Relaxed crystal structures

Cs2CeF6 (Fm-3m), relaxed in r2SCAN:
{"group": "Fm-3m", "cell": {"a": 9.404}, "sites": [["Cs", "8c", 0.25, 0.25, 0.25], ["Ce", "4a", 0, 0, 0], ["F", "24e", 0.229, 0, 0]]}

Cs2YF6 (Fm-3m), relaxed in r2SCAN:
{"group": "Fm-3m", "cell": {"a": 9.264}, "sites": [["Cs", "8c", 0.25, 0.25, 0.25], ["Y", "4a", 0, 0, 0], ["F", "24e", 0.2311, 0, 0]]}

Ag2SbF6 (F-43m), no spin, relaxed in r2SCAN:
{"group": "F-43m", "cell": {"a": 11.254}, "sites": [["Ag", "16e", 0.8345, 0.8345, 0.8345], ["Sb", "4a", 0, 0, 0], ["Sb", "4c", 0.25, 0.25, 0.25], ["F", "24f", 0.1685, 0, 0], ["F", "24g", 0.0808, 0.25, 0.25]]}

Tl2TaF6 (F-43m), relaxed in r2SCAN:
{"group": "F-43m", "cell": {"a": 13.277}, "sites": [["Tl", "16e", 0.843, 0.843, 0.843], ["Ta", "4a", 0, 0, 0], ["Ta", "4c", 0.25, 0.25, 0.25], ["F", "24f", 0.1439, 0, 0], ["F", "24g", 0.1059, 0.25, 0.25]]}

Cs2BiF6 (Fm-3m), relaxed in r2SCAN:
{"group": "Fm-3m", "cell": {"a": 9.333}, "sites": [["Cs", "8c", 0.25, 0.25, 0.25], ["Bi", "4a", 0, 0, 0], ["F", "24e", 0.2283, 0, 0]]}

Cs2EuF6 (I4/mmm), relaxed in r2SCAN:
{"group": "I4/mmm", "cell": {"a": 6.406, "c": 9.839}, "sites": [["Cs", "4d", 0, 0.5, 0.25], ["Eu", "2a", 0, 0, 0], ["F", "4e", 0, 0, 0.2202], ["F", "8h", 0.2316, 0.2316, 0]]}
